Relaxed surfaces of Ag2BeSnSe4 (I-42m)

Miller indices refer to the conventional cell with roughly a = 5.6 Å, c = 12.6 Å. A slab's termination, or an adsorbate's site, needn't be the most stable one. Unless it was free, the lattice is the bulk crystal's, which may come from another functional.

A (001) slab (6 Ag, 3 Be, 12 Se and 3 Sn atoms), relaxed in r2SCAN+rVV10 with the first 12 atoms held:
24
Lattice="5.5201 0 0 0 5.5201 0 0 0 31.6153" pbc="T T F"
Ag 2.76 0 11.772
Ag 0 2.76 11.772
Se 4.004 1.516 13.521
Se 1.516 4.004 13.521
Sn 0 0 14.933
Be 2.76 2.76 14.933
Se 1.516 1.516 16.345
Se 4.004 4.004 16.345
Ag 2.76 0 18.094
Ag 0 2.76 18.094
Se 4.276 1.244 19.843
Se 1.244 4.276 19.843
Se 4.28 1.24 7.229
Se 1.24 4.28 7.229
Be 0 0 8.627
Sn 2.76 2.76 8.571
Se 1.254 1.254 10.08
Se 4.266 4.266 10.08
Be 0 0 21.22
Sn 2.76 2.76 21.266
Se 1.2 1.2 22.719
Se 4.32 4.32 22.719
Ag 2.76 0 24.323
Ag 0 2.76 24.323
